Relaxed point defects in CdZn4Se5 (I-4)

Each is one defect in a periodic cell, named by the atoms that it adds and removes. Nearby atoms may have rearranged, and its site needn't be the most stable one. Unless it was free, the lattice is the bulk crystal's, which may come from another functional.

One Se vacancy (Cd5Se24Zn20, charge +2), relaxed in r2SCAN:
49
Lattice="0 9.0927 -5.7634 9.0927 0 -5.7634 -4.5463 -4.5463 -8.6451" pbc="T T T"
Zn 3.673 1.74 -17.332
Se 5.502 2.711 -16.003
Se 0.003 4.544 -15.852
Se 1.961 1.001 -15.721
Zn 2.291 -1.146 -14.789
Zn 0.846 2.767 -14.396
Cd 4.55 4.576 -14.375
Se -0.978 1.889 -13.07
Se 0.929 -1.971 -13.04
Se 2.609 3.609 -12.892
Se -2.619 5.503 -12.945
Se 6.458 5.549 -12.885
Cd -0.009 -0.01 -11.568
Zn -1.742 3.663 -11.58
Zn 7.272 3.7 -11.56
Zn 1.795 -3.723 -11.532
Zn 1.769 5.49 -11.527
Zn 5.438 7.305 -11.516
Cd 9.058 9.035 -11.521
Zn 5.666 -2.249 -11.18
Zn 3.418 2.245 -11.143
Se 3.551 -2.618 -10.203
Se 5.54 2.63 -10.177
Se 3.574 6.461 -10.188
Se 0.009 4.546 -10.094
Se -1.937 -0.993 -9.999
Se 7.179 8.081 -9.978
Se 1.845 0.95 -9.943
Zn -2.313 1.128 -9.028
Zn -0.838 -2.746 -8.656
Zn 2.809 -0.884 -8.617
Zn 6.297 0.851 -8.645
Zn 0.917 2.813 -8.599
Cd 4.573 4.608 -8.639
Zn -0.845 6.316 -8.618
Zn 2.767 8.187 -8.644
Se 8.143 1.846 -7.352
Se 0.993 -1.893 -7.325
Se -0.952 1.933 -7.268
Se 0.998 7.174 -7.296
Se 4.55 0.006 -7.182
Se 2.677 3.591 -7.108
Cd 0.032 -0.017 -5.784
Zn 3.575 1.763 -5.754
Zn 1.781 5.434 -5.777
Se -0.01 4.53 -4.357
Se -1.858 -0.972 -4.206
Se 1.887 0.953 -4.208
Zn 0.884 2.777 -2.939

One Se vacancy (Cd5Se24Zn20, charge -2), relaxed in r2SCAN:
49
Lattice="0 9.0927 -5.7634 9.0927 0 -5.7634 -4.5463 -4.5463 -8.6451" pbc="T T T"
Zn 3.583 1.798 -17.31
Se 5.461 2.652 -15.971
Se 1.895 0.915 -15.753
Se -0.063 4.624 -15.741
Zn 0.879 2.781 -14.461
Cd 4.504 4.628 -14.485
Zn 2.803 -0.98 -14.438
Cd -3.861 4.508 -13.737
Se 0.968 -1.964 -13.097
Se -0.95 1.823 -13.113
Se 4.516 0.05 -12.987
Se 2.645 3.588 -12.88
Se 6.451 5.502 -12.89
Zn 6.012 -1.747 -12.028
Zn -2.143 3.703 -11.939
Cd 0.019 -0.054 -11.559
Zn 3.654 1.798 -11.512
Zn 7.298 3.628 -11.542
Zn 1.709 5.447 -11.546
Zn 5.474 7.308 -11.502
Zn 1.763 -3.688 -11.433
Se 3.727 -2.597 -10.382
Se -0.192 4.521 -10.263
Se 3.547 6.452 -10.194
Se 5.555 2.598 -10.135
Se -1.92 -0.939 -10.017
Se 1.904 0.958 -10.006
Se 7.205 8.161 -10.007
Zn 2.825 -0.991 -8.759
Zn 0.787 2.786 -8.765
Zn -2.828 0.922 -8.709
Cd 4.522 4.542 -8.661
Zn -0.86 6.317 -8.676
Zn 2.801 8.184 -8.569
Zn 6.448 0.89 -8.526
Zn -1.465 -2.318 -7.964
Se 0.979 -1.916 -7.365
Se -0.989 1.879 -7.323
Se 0.94 7.207 -7.282
Se 4.545 -0.029 -7.223
Se 2.567 3.529 -7.185
Se 8.276 1.734 -7.115
Cd 0.062 -0.025 -5.753
Zn 3.625 1.766 -5.791
Zn 1.775 5.43 -5.835
Se -0.01 4.52 -4.327
Se -1.876 -0.948 -4.198
Se 1.93 0.978 -4.203
Zn 0.848 2.741 -2.824

One Cd vacancy (Cd4Se25Zn20, charge -2), relaxed in r2SCAN:
49
Lattice="0 9.0927 -5.7634 9.0927 0 -5.7634 -4.5463 -4.5463 -8.6451" pbc="T T T"
Zn 3.578 1.87 -17.367
Se 5.513 2.623 -15.972
Se 0.004 4.542 -15.867
Se 1.922 0.965 -15.757
Zn 2.805 -0.987 -14.504
Zn 0.884 2.759 -14.42
Cd 4.562 4.552 -14.436
Se 0.981 -1.909 -13.079
Se -0.977 1.911 -13.065
Se 4.547 -0.017 -12.974
Se -2.791 5.432 -13.001
Se 2.643 3.575 -12.875
Se 6.451 5.53 -12.881
Zn 1.815 -3.74 -11.596
Zn 5.512 -1.879 -11.593
Zn -1.831 3.742 -11.598
Cd -0.019 -0.016 -11.544
Zn 3.659 1.769 -11.533
Zn 7.315 3.677 -11.531
Zn 1.783 5.451 -11.524
Zn 5.543 7.361 -11.448
Se 3.578 -2.634 -10.207
Se 5.53 2.627 -10.182
Se 3.588 6.47 -10.192
Se -0.015 4.558 -10.092
Se 7.345 8.214 -10.111
Se -1.91 -0.984 -9.988
Se 7.17 -0.985 -9.991
Se 1.906 0.962 -9.992
Zn -2.768 0.891 -8.662
Zn 0.901 2.78 -8.657
Zn -0.987 -2.827 -8.589
Zn 2.781 -0.919 -8.642
Zn 6.436 0.932 -8.589
Cd 4.55 4.556 -8.65
Zn -0.808 6.382 -8.583
Zn 2.68 8.135 -8.582
Se 0.951 -1.919 -7.316
Se -0.963 1.906 -7.301
Se 4.561 0.002 -7.204
Se 8.205 1.748 -7.184
Se 0.893 7.336 -7.184
Se 2.627 3.594 -7.103
Zn 3.644 1.783 -5.753
Zn 1.726 5.535 -5.83
Cd 0.004 -0.01 -5.733
Se 0.002 4.545 -4.312
Se 1.911 0.973 -4.207
Zn 0.798 2.733 -2.814

One Zn vacancy (Cd5Se25Zn19, charge -2), relaxed in r2SCAN:
49
Lattice="0 9.0927 -5.7634 9.0927 0 -5.7634 -4.5463 -4.5463 -8.6451" pbc="T T T"
Zn 3.64 1.786 -17.294
Se 5.503 2.648 -15.95
Se -0.029 4.6 -15.804
Se 1.916 0.954 -15.745
Zn 0.87 2.817 -14.479
Zn 2.769 -0.917 -14.385
Cd 4.503 4.556 -14.421
Se -0.96 1.918 -13.058
Se 0.97 -1.907 -13.035
Se 4.562 -0.01 -12.959
Se 2.617 3.57 -12.866
Se 6.448 5.509 -12.882
Se -2.529 5.586 -12.909
Zn -1.847 3.724 -11.576
Zn 1.757 5.532 -11.598
Zn 1.727 -3.71 -11.474
Zn 5.455 -1.886 -11.545
Cd -0.103 -0.021 -11.455
Zn 3.624 1.766 -11.543
Zn 7.31 3.627 -11.549
Zn 5.456 7.31 -11.516
Se 3.555 -2.618 -10.178
Se 5.508 2.629 -10.191
Se 3.58 6.447 -10.193
Se 0.007 4.549 -10.096
Se 1.908 0.958 -9.981
Se 7.211 8.131 -10.011
Se -1.899 -1.055 -9.913
Zn -2.746 0.842 -8.731
Zn 0.892 2.762 -8.653
Zn -0.892 6.337 -8.655
Cd -4.431 -4.489 -8.577
Zn 2.703 -0.931 -8.561
Zn 6.347 0.895 -8.64
Cd 4.55 4.552 -8.646
Zn 2.853 8.213 -8.611
Se 0.889 -1.959 -7.39
Se -0.971 1.89 -7.307
Se 8.131 1.907 -7.296
Se 0.973 7.204 -7.316
Se 4.557 0.009 -7.194
Se 2.635 3.584 -7.1
Cd 0.065 -0.084 -5.816
Zn 1.791 5.488 -5.766
Zn 3.648 1.789 -5.728
Se -0.004 4.546 -4.339
Se -1.909 -0.963 -4.23
Se 1.899 0.972 -4.216
Zn 0.96 2.824 -2.823

One Zn vacancy (Cd5Se25Zn19, charge -1, atomic moments summing to 0.7 μB), relaxed in r2SCAN:
49
Lattice="0 9.0927 -5.7634 9.0927 0 -5.7634 -4.5463 -4.5463 -8.6451" pbc="T T T"
Zn 3.644 1.786 -17.283
Se 5.519 2.629 -15.946
Se -0.014 4.583 -15.834
Se 1.903 0.978 -15.74
Zn 2.769 -0.909 -14.391
Zn 0.87 2.82 -14.426
Cd 4.518 4.548 -14.412
Se 0.969 -1.897 -13.051
Se -0.971 1.919 -13.051
Se 4.559 -0.016 -12.958
Se 2.623 3.584 -12.854
Se 6.454 5.505 -12.873
Se -2.527 5.587 -12.933
Zn -1.848 3.73 -11.572
Zn 1.734 5.545 -11.583
Zn 1.742 -3.673 -11.491
Zn 5.467 -1.889 -11.54
Cd -0.074 -0.014 -11.466
Zn 3.631 1.769 -11.529
Zn 7.31 3.619 -11.542
Zn 5.456 7.309 -11.511
Se 3.569 -2.627 -10.178
Se 5.51 2.631 -10.187
Se 3.576 6.448 -10.195
Se -0.002 4.548 -10.094
Se 1.915 0.955 -9.98
Se 7.205 8.131 -9.995
Se -1.905 -1.037 -9.944
Zn -2.747 0.846 -8.687
Zn 0.895 2.762 -8.653
Cd -4.445 -4.488 -8.577
Zn 2.712 -0.936 -8.555
Zn 6.344 0.893 -8.641
Cd 4.545 4.552 -8.645
Zn -0.894 6.336 -8.647
Zn 2.83 8.213 -8.628
Se 0.879 -1.976 -7.424
Se -0.961 1.882 -7.306
Se 8.127 1.912 -7.299
Se 0.971 7.209 -7.313
Se 4.56 0.005 -7.194
Se 2.632 3.585 -7.1
Cd 0.063 -0.105 -5.825
Zn 1.787 5.485 -5.77
Zn 3.647 1.786 -5.735
Se -0.004 4.55 -4.336
Se -1.904 -0.965 -4.233
Se 1.89 0.967 -4.233
Zn 0.942 2.806 -2.842

One interstitial Se atom (Cd5Se26Zn20, charge -2), loosely relaxed in r2SCAN:
51
Lattice="0 9.0927 -5.7634 9.0927 0 -5.7634 -4.5463 -4.5463 -8.6451" pbc="T T T"
Zn 3.667 1.731 -17.342
Se 5.614 2.506 -16.11
Se 1.897 0.894 -15.846
Se -0.006 4.526 -15.814
Zn 0.984 2.708 -14.464
Zn 2.744 -0.907 -14.41
Cd 5.012 4.603 -14.431
Cd 4.515 -4.432 -14.243
Se -0.922 1.838 -13.193
Se 2.946 3.432 -13.194
Se 0.95 -1.894 -13.042
Se 4.583 -0.061 -13.009
Se -2.56 5.535 -12.819
Se 5.949 5.902 -12.257
Zn 2.163 5.328 -11.95
Zn 7.422 3.385 -11.739
Zn 3.681 1.75 -11.594
Zn -1.556 3.59 -11.584
Zn 5.497 -1.773 -11.5
Cd 0.014 0.044 -11.514
Zn 1.801 -3.531 -11.383
Zn 5.17 7.792 -11.196
Se 0.436 4.511 -10.632
Se 5.555 2.618 -10.268
Se 3.677 -2.618 -10.117
Se -1.897 -1.041 -10.052
Se 3.375 6.595 -10.068
Se 1.937 1.031 -10.038
Se 7.125 -1.07 -9.78
Se 7.171 8.259 -9.813
Cd 4.515 4.587 -8.813
Zn 2.839 -0.787 -8.71
Zn -2.642 0.844 -8.651
Zn 6.318 0.947 -8.659
Zn 0.743 2.864 -8.729
Zn -0.864 -2.759 -8.632
Zn 2.619 8.264 -8.496
Se -1.33 4.107 -8.219
Zn -1.325 6.472 -7.997
Se 1.142 -1.978 -7.46
Se 8.115 1.908 -7.288
Se 4.474 0.239 -7.183
Se 2.579 3.653 -7.213
Se -0.786 1.227 -7.132
Se 0.838 7.283 -7.146
Zn 3.536 1.964 -5.757
Zn 1.729 5.442 -5.808
Cd 0.122 -0.548 -5.505
Se -0.039 4.478 -4.397
Se 1.882 0.978 -4.208
Zn 0.859 2.77 -2.904

One interstitial Se atom (Cd5Se26Zn20, charge -1, atomic moments summing to 0.7 μB), loosely relaxed in r2SCAN:
51
Lattice="0 9.0927 -5.7634 9.0927 0 -5.7634 -4.5463 -4.5463 -8.6451" pbc="T T T"
Zn 3.602 1.69 -17.35
Se 5.546 2.437 -16.102
Se 1.882 0.918 -15.794
Se 0.003 4.534 -15.786
Cd 5.01 4.509 -14.476
Zn 2.751 -0.885 -14.387
Zn 0.998 2.742 -14.403
Cd 4.527 -4.381 -14.218
Se -0.946 1.76 -13.25
Se 2.924 3.521 -13.09
Se 0.979 -1.919 -13.031
Se 4.572 -0.051 -12.97
Se -2.55 5.535 -12.752
Se 6.078 5.843 -12.366
Zn 7.392 3.707 -11.878
Zn -1.737 3.466 -11.671
Zn 2.06 5.397 -11.74
Zn 5.463 -1.764 -11.456
Cd 0.027 0.028 -11.516
Zn 3.696 1.776 -11.543
Zn 1.803 -3.566 -11.381
Zn 5.216 7.681 -11.161
Se 0.467 3.915 -10.738
Se 5.571 2.702 -10.28
Se 3.688 -2.708 -10.091
Se -1.886 -1.044 -10.023
Se 2.025 0.822 -10.003
Se 3.399 6.549 -10.016
Se 7.114 -0.887 -9.864
Se 7.183 8.225 -9.823
Zn -2.727 0.806 -8.675
Zn 0.845 2.569 -8.659
Cd 4.514 4.536 -8.726
Zn -0.882 -2.778 -8.604
Zn 2.883 -0.955 -8.612
Zn 6.285 1.053 -8.643
Se -1.21 4.46 -8.633
Zn 2.643 8.285 -8.49
Zn -1.262 6.737 -8.105
Se 1.053 -1.959 -7.324
Se 8.12 1.943 -7.273
Se -0.91 1.54 -7.22
Se 2.565 3.567 -7.204
Se 4.52 0.149 -7.145
Se 0.877 7.339 -7.121
Zn 1.715 5.41 -5.864
Zn 3.592 1.909 -5.738
Cd 0.068 -0.241 -5.602
Se -0.042 4.493 -4.425
Se 1.905 1.001 -4.191
Zn 0.861 2.792 -2.899

One interstitial Cd atom (Cd6Se25Zn20, charge +2), loosely relaxed in r2SCAN:
51
Lattice="0 9.0927 -5.7634 9.0927 0 -5.7634 -4.5463 -4.5463 -8.6451" pbc="T T T"
Cd 4.559 4.498 -19.971
Zn 3.65 1.78 -17.272
Se 5.515 2.63 -15.971
Se 1.903 0.958 -15.77
Se 0.03 4.527 -15.844
Zn 0.926 2.746 -14.409
Cd 4.548 4.52 -14.42
Zn 2.689 -0.768 -14.285
Se 0.96 -1.927 -13.056
Se -0.943 1.907 -13.062
Se 4.56 0.024 -12.978
Se 2.647 3.56 -12.884
Se -2.574 5.513 -12.864
Se 6.446 5.492 -12.87
Zn 5.315 -1.855 -11.67
Zn 1.789 5.417 -11.565
Zn 1.788 -3.661 -11.528
Cd 0.008 0.006 -11.513
Zn 3.632 1.79 -11.528
Zn -1.782 3.614 -11.519
Zn 7.301 3.626 -11.546
Zn 5.457 7.279 -11.534
Se 3.585 -2.661 -10.203
Se 5.506 2.645 -10.213
Se 3.583 6.42 -10.234
Se 0.03 4.502 -10.126
Se -1.895 -0.967 -9.972
Se 1.921 0.964 -9.998
Se 7.14 8.086 -9.963
Zn -0.885 -2.777 -8.685
Zn 2.758 -0.909 -8.702
Zn -2.771 0.914 -8.68
Zn 6.2 0.921 -8.688
Zn 0.901 2.737 -8.669
Cd 4.55 4.551 -8.667
Zn -0.93 6.154 -8.66
Zn 2.923 8.132 -8.681
Se 1.002 -1.963 -7.363
Se -0.987 1.936 -7.347
Se 8.083 1.935 -7.25
Se 1.028 7.1 -7.28
Se 4.541 -0.057 -7.227
Se 2.633 3.572 -7.137
Cd 0.02 -0.013 -5.99
Zn 3.787 1.835 -5.923
Zn 1.872 5.303 -5.624
Se -1.945 -1.026 -4.293
Se 1.972 1.001 -4.286
Se -0.029 4.545 -4.331
Cd 0.012 -0.025 -2.886
Zn 0.933 2.884 -2.863

One interstitial Zn atom (Cd5Se25Zn21, charge +2), relaxed in r2SCAN:
51
Lattice="0 9.0927 -5.7634 9.0927 0 -5.7634 -4.5463 -4.5463 -8.6451" pbc="T T T"
Zn 3.655 1.794 -17.275
Se 5.512 2.653 -15.945
Se 0.005 4.582 -15.861
Se 1.937 1.01 -15.728
Cd 4.503 4.576 -14.451
Zn 2.782 -0.885 -14.431
Zn 0.9 2.804 -14.43
Cd 4.467 -4.368 -14.302
Se 0.976 -1.877 -13.097
Se -0.945 1.916 -13.084
Se 4.547 0.01 -12.991
Se 2.631 3.582 -12.891
Se -2.615 5.55 -12.87
Se 6.407 5.504 -12.872
Zn 1.757 5.479 -11.692
Zn 1.77 -3.606 -11.553
Zn 3.627 1.78 -11.569
Zn -1.917 3.593 -11.645
Zn 5.56 7.391 -11.628
Zn 5.427 -1.75 -11.535
Cd -0.016 -0.005 -11.522
Zn 7.307 3.653 -11.541
Se 3.567 -2.616 -10.222
Se 5.514 2.609 -10.244
Se 3.545 6.464 -10.179
Se -0.011 4.583 -10.097
Se -1.928 -0.951 -10.002
Se 7.16 -0.933 -10.015
Se 1.913 0.975 -10.025
Se 7.163 8.124 -9.976
Zn -0.914 -2.729 -8.682
Zn 2.75 -0.896 -8.698
Zn -2.771 0.903 -8.661
Zn 6.322 0.917 -8.666
Zn 0.845 2.645 -8.667
Cd 4.751 4.503 -8.669
Zn 1.861 5.415 -8.698
Zn -1.047 6.387 -8.651
Zn 2.778 8.344 -8.666
Se 0.947 -1.855 -7.356
Se -0.998 1.926 -7.313
Se 8.113 1.932 -7.343
Se 0.934 7.234 -7.306
Se 4.527 0.009 -7.24
Se 2.623 3.638 -7.149
Cd -0.026 0.017 -5.794
Zn 3.714 1.698 -5.703
Zn 1.753 5.481 -5.655
Se 1.877 1.027 -4.278
Se -0.036 4.559 -4.319
Zn 0.902 2.8 -2.884

Cd in place of one Se atom (Cd6Se24Zn20, charge +4), loosely relaxed in r2SCAN:
50
Lattice="0 9.0927 -5.7634 9.0927 0 -5.7634 -4.5463 -4.5463 -8.6451" pbc="T T T"
Zn 3.622 1.708 -17.297
Se 5.445 2.601 -15.921
Se 0.025 4.473 -15.927
Se 1.894 0.948 -15.774
Zn 2.696 -0.893 -14.423
Zn 0.947 2.737 -14.446
Cd 4.594 4.542 -14.372
Se -0.983 1.92 -13.166
Se 0.949 -1.92 -13.1
Se 4.492 0.027 -13.011
Se 2.639 3.552 -12.928
Se 6.423 5.512 -12.813
Zn 1.757 -3.648 -11.629
Cd -0.055 -0.018 -11.623
Zn 1.961 5.371 -11.571
Cd -1.017 6.32 -11.615
Zn 3.595 1.811 -11.549
Zn 7.307 3.667 -11.488
Zn 5.44 7.305 -11.484
Zn 5.073 -1.309 -11.184
Zn -1.604 3.047 -11.214
Se 5.47 2.647 -10.243
Se 3.566 6.466 -10.189
Se 3.496 -2.704 -10.14
Se 0.016 4.469 -10.082
Se -1.961 -0.951 -10.001
Se 7.141 -0.98 -9.964
Se 1.855 0.941 -10.048
Se 7.19 8.09 -9.956
Zn -0.479 -2.563 -9.168
Zn 2.892 -0.803 -8.751
Cd 4.547 4.56 -8.672
Zn 2.74 8.201 -8.699
Zn -2.781 0.893 -8.621
Zn 6.182 1.197 -8.499
Zn 1.018 2.543 -8.464
Zn -0.908 6.235 -8.47
Se 0.948 -1.881 -7.322
Se -1.029 1.974 -7.339
Se 8.138 1.951 -7.314
Se 1.008 7.148 -7.336
Se 4.548 -0.011 -7.186
Se 2.662 3.594 -7.102
Cd 8.697 -0.216 -6.077
Zn 3.63 1.796 -5.777
Zn 1.723 5.405 -5.763
Cd -0.009 0.249 -5.739
Se -0.006 4.529 -4.322
Se 1.928 0.98 -4.223
Zn 0.903 2.755 -2.935

Cd in place of one Se atom (Cd6Se24Zn20, charge -2), loosely relaxed in r2SCAN:
50
Lattice="0 9.0927 -5.7634 9.0927 0 -5.7634 -4.5463 -4.5463 -8.6451" pbc="T T T"
Zn 3.654 1.742 -17.287
Se 5.559 2.604 -16.029
Se 0.094 4.427 -15.978
Se 1.948 0.859 -15.774
Zn 0.965 2.691 -14.471
Cd 4.566 4.548 -14.547
Zn 2.841 -0.953 -14.366
Cd -4.146 4.22 -13.875
Se -0.87 1.672 -13.218
Se 0.969 -1.932 -13.08
Se 4.448 0.243 -12.948
Se 2.605 3.701 -12.933
Se 6.432 5.491 -12.914
Zn -2.095 3.518 -12.243
Zn 1.835 -3.686 -11.61
Zn 1.657 5.511 -11.551
Zn 5.41 7.266 -11.557
Zn 5.191 -1.604 -11.502
Cd 0.006 -0.08 -11.455
Zn 3.602 1.985 -11.504
Zn 7.294 3.657 -11.521
Se -0.21 4.536 -10.29
Se 3.53 6.412 -10.216
Se 3.428 -2.556 -10.102
Se 5.554 2.648 -10.119
Se 1.896 1.056 -10.009
Se 7.131 8.02 -10.011
Se -1.837 -1.034 -9.891
Se 7.091 -0.843 -9.868
Zn 0.751 2.848 -8.763
Zn -0.947 6.335 -8.753
Zn -2.781 0.892 -8.67
Zn 2.735 8.146 -8.664
Zn -0.591 -3.023 -8.558
Zn 2.829 -0.735 -8.593
Cd 4.518 4.559 -8.638
Zn 6.529 1.017 -8.435
Se 0.932 7.109 -7.372
Se 1.094 -1.728 -7.273
Se -1.003 1.929 -7.309
Se 4.629 0.07 -7.154
Se 2.576 3.489 -7.198
Se 8.355 1.78 -7.023
Cd -2.413 -3.067 -6.939
Zn 1.776 5.362 -5.873
Cd -0.121 0.002 -5.715
Zn 3.595 1.775 -5.729
Se 0.033 4.488 -4.317
Se 1.871 0.962 -4.197
Zn 0.942 2.758 -2.759

Cd in place of one Se atom (Cd6Se24Zn20, charge -4), loosely relaxed in r2SCAN:
50
Lattice="0 9.0927 -5.7634 9.0927 0 -5.7634 -4.5463 -4.5463 -8.6451" pbc="T T T"
Zn 3.705 1.847 -17.356
Se 0.123 4.455 -16.061
Se 5.565 2.548 -15.934
Se 1.932 1.012 -15.848
Zn 0.914 2.782 -14.47
Cd 4.589 4.556 -14.531
Zn 2.775 -0.814 -14.45
Se -0.865 1.751 -13.16
Se 1.055 -1.937 -13.059
Se 4.405 0.211 -12.929
Se 2.602 3.69 -12.923
Se 6.452 5.498 -12.886
Cd -2.062 5.878 -12.303
Zn 5.18 -1.775 -11.68
Zn -1.767 3.546 -11.699
Zn 1.969 -3.74 -11.633
Cd 0.106 -0.021 -11.503
Zn 3.557 1.964 -11.483
Zn 7.287 3.641 -11.54
Zn 1.646 5.487 -11.525
Zn 5.564 7.334 -11.456
Se 3.558 6.451 -10.259
Se 5.506 2.672 -10.151
Se 7.478 8.179 -10.173
Se 3.457 -2.566 -10.077
Se -1.872 -0.884 -10.059
Se 1.943 0.982 -9.908
Se 0.095 4.426 -9.938
Se 7.083 -0.896 -9.802
Zn -1.38 -3.142 -8.98
Cd 4.499 4.599 -8.659
Zn -0.853 6.328 -8.66
Zn -2.797 0.855 -8.597
Zn 2.741 8.101 -8.643
Zn 6.38 0.993 -8.49
Zn 0.961 2.728 -8.501
Cd -3.83 -4.134 -8.374
Zn 2.642 -0.921 -8.427
Se 0.728 -1.959 -7.311
Se 0.951 7.204 -7.272
Se -0.972 1.853 -7.229
Se 8.181 1.988 -7.23
Se 4.564 0.01 -7.112
Se 2.728 3.516 -7.017
Zn 1.806 5.456 -5.842
Cd -0.101 -0.108 -5.641
Zn 3.676 1.731 -5.629
Se 0.017 4.55 -4.383
Se 1.871 0.955 -4.171
Zn 0.894 2.838 -2.856

Cd in place of one Se atom (Cd6Se24Zn20, charge +3, atomic moments summing to 0.5 μB), relaxed in r2SCAN:
50
Lattice="0 9.0927 -5.7634 9.0927 0 -5.7634 -4.5463 -4.5463 -8.6451" pbc="T T T"
Zn 3.63 1.72 -17.293
Se 5.468 2.614 -15.925
Se 0.027 4.491 -15.896
Se 1.91 0.958 -15.754
Zn 2.707 -0.9 -14.413
Zn 0.955 2.749 -14.423
Cd 4.589 4.546 -14.357
Se 0.95 -1.914 -13.087
Se -0.961 1.909 -13.132
Se 4.511 0.029 -12.999
Se 2.641 3.57 -12.889
Se 6.462 5.528 -12.834
Cd -1.492 6.1 -11.973
Zn 1.767 -3.628 -11.591
Cd -0.016 -0.01 -11.571
Zn 3.618 1.816 -11.52
Zn 7.312 3.661 -11.505
Zn 1.894 5.412 -11.545
Zn 5.439 7.301 -11.495
Zn -1.627 3.193 -11.278
Zn 5.16 -1.405 -11.241
Se 5.5 2.644 -10.215
Se 3.579 6.461 -10.175
Se 3.516 -2.682 -10.129
Se 0.016 4.55 -10.1
Se -1.945 -0.948 -9.986
Se 1.881 0.959 -10.012
Se 7.182 8.102 -9.943
Zn -0.567 -2.606 -9.022
Zn 2.816 -0.838 -8.674
Zn 2.752 8.208 -8.693
Zn -2.751 0.91 -8.613
Zn 6.252 1.031 -8.599
Zn 0.972 2.672 -8.557
Cd 4.558 4.553 -8.648
Zn -0.889 6.285 -8.55
Se 0.951 -1.891 -7.261
Se 8.126 1.945 -7.326
Se -0.986 1.96 -7.32
Se 1.019 7.158 -7.318
Se 4.556 -0.013 -7.191
Se 2.652 3.594 -7.103
Cd 8.728 -0.19 -6.046
Zn 3.637 1.792 -5.785
Zn 1.749 5.411 -5.753
Cd 0.022 0.162 -5.749
Se 0.003 4.533 -4.317
Se -1.891 -0.987 -4.225
Se 1.937 0.99 -4.221
Zn 0.912 2.758 -2.917

Cd in place of one Se atom (Cd6Se24Zn20, charge -1, atomic moments summing to 0.5 μB), relaxed in r2SCAN:
50
Lattice="0 9.0927 -5.7634 9.0927 0 -5.7634 -4.5463 -4.5463 -8.6451" pbc="T T T"
Zn 3.57 1.722 -17.266
Se 5.429 2.568 -15.915
Se 0.057 4.516 -15.918
Se 1.891 0.874 -15.723
Cd 4.528 4.591 -14.467
Zn 2.84 -0.956 -14.363
Zn 0.943 2.753 -14.441
Cd -4.13 4.148 -13.989
Se -0.923 1.757 -13.202
Se 0.975 -1.941 -13.096
Se 4.509 0.142 -12.918
Se 2.621 3.641 -12.881
Se 6.446 5.492 -12.895
Zn -2.378 3.351 -12.079
Zn 1.831 -3.667 -11.584
Cd 0.08 -0.006 -11.565
Zn 3.654 1.911 -11.481
Zn 7.299 3.647 -11.517
Zn 1.655 5.468 -11.544
Zn 5.428 7.272 -11.544
Zn 5.422 -1.525 -11.373
Se -0.256 4.521 -10.318
Se 3.537 -2.555 -10.172
Se 3.53 6.423 -10.225
Se 5.574 2.641 -10.099
Se -1.85 -0.896 -10.043
Se 1.907 1.036 -10.006
Se 7.149 8.052 -9.998
Se 7.21 -0.82 -9.833
Zn -0.719 -2.681 -8.779
Zn 0.748 2.84 -8.79
Zn -0.936 6.28 -8.742
Zn 2.759 8.161 -8.666
Zn 2.825 -0.788 -8.629
Zn -2.765 0.884 -8.622
Cd 4.498 4.559 -8.637
Zn 6.518 1.021 -8.416
Se 0.964 7.065 -7.404
Se 1.061 -1.795 -7.315
Se -0.987 1.928 -7.312
Se 4.616 0.037 -7.175
Se 2.563 3.479 -7.205
Se 8.367 1.776 -7.014
Cd -2.373 -3.181 -6.939
Zn 1.782 5.338 -5.866
Cd -0.037 0.016 -5.752
Zn 3.612 1.769 -5.764
Se 0.011 4.507 -4.31
Se 1.904 0.973 -4.205
Zn 0.898 2.745 -2.804

Cd in place of one Se atom (Cd6Se24Zn20, charge -3, atomic moments summing to 0.5 μB), relaxed in r2SCAN:
50
Lattice="0 9.0927 -5.7634 9.0927 0 -5.7634 -4.5463 -4.5463 -8.6451" pbc="T T T"
Zn 3.729 1.87 -17.346
Se 0.122 4.444 -16.05
Se 5.61 2.594 -15.946
Se 1.953 1.043 -15.835
Cd 4.595 4.549 -14.496
Zn 2.781 -0.801 -14.45
Zn 0.912 2.784 -14.44
Se 1.064 -1.932 -13.068
Se -0.849 1.767 -13.101
Se 4.427 0.187 -12.927
Se 2.612 3.678 -12.9
Se 6.459 5.504 -12.862
Cd -2.225 5.731 -12.386
Zn 1.953 -3.716 -11.617
Zn 5.159 -1.798 -11.633
Cd 0.094 -0.058 -11.487
Zn 3.553 1.926 -11.481
Zn -1.532 3.567 -11.531
Zn 7.301 3.639 -11.528
Zn 1.703 5.515 -11.533
Zn 5.578 7.364 -11.476
Se 3.611 6.458 -10.252
Se 5.495 2.664 -10.165
Se 7.477 8.21 -10.158
Se 3.442 -2.578 -10.041
Se -1.892 -0.905 -10.033
Se 7.085 -0.946 -9.863
Se 1.929 0.967 -9.894
Se 0.185 4.477 -9.885
Zn -1.457 -3.212 -9.053
Zn 2.753 8.1 -8.655
Cd -3.975 -4.063 -8.581
Zn -2.801 0.881 -8.604
Zn 6.317 0.93 -8.566
Cd 4.537 4.593 -8.644
Zn -0.868 6.338 -8.628
Zn 0.991 2.72 -8.474
Zn 2.573 -0.947 -8.429
Se 0.675 -1.984 -7.289
Se 8.103 2.024 -7.327
Se 0.964 7.21 -7.271
Se -0.962 1.866 -7.236
Se 4.517 -0.006 -7.138
Se 2.746 3.55 -7.003
Zn 1.823 5.484 -5.801
Cd -0.082 -0.083 -5.651
Zn 3.687 1.745 -5.646
Se 0.024 4.573 -4.376
Se 1.887 0.955 -4.181
Zn 0.901 2.841 -2.882
